Relaxed surfaces of Tb3Co2Ge4 (C2/m)

Miller indices refer to the conventional cell with roughly a = 10.8 Å, b = 4.2 Å, c = 8.1 Å, beta = 107.6°. A slab's termination, or an adsorbate's site, needn't be the most stable one. Unless it was free, the lattice is the bulk crystal's, which may come from another functional.

A (001) slab with S added as an adsorbate (Co4Ge8STb6), relaxed in RPBE with the first 8 atoms held:
19
Lattice="5.8031 0 0 -2.7692 7.8243 0 0 0 21.3802" pbc="T T F"
Ge 2.882 1.134 6.305
Ge -1.404 5.046 6.305
Tb 5.725 0.03 7.194
Tb 1.439 3.942 7.194
Ge 4.5 2.756 7.654
Ge 0.214 6.668 7.654
Tb 2.693 1.207 9.447
Tb -1.593 5.119 9.447
Co -0.289 2.355 9.899
Co 1.228 6.275 9.874
Ge 5.735 0.021 10.155
Ge 1.476 3.93 10.188
Co -0.22 4.581 11.65
Ge -0.336 6.888 11.713
Co 4.146 0.645 11.812
Ge 3.907 2.978 11.753
Tb 0.973 1.815 12.511
Tb 2.54 5.816 12.505
S 5.177 0.235 13.861
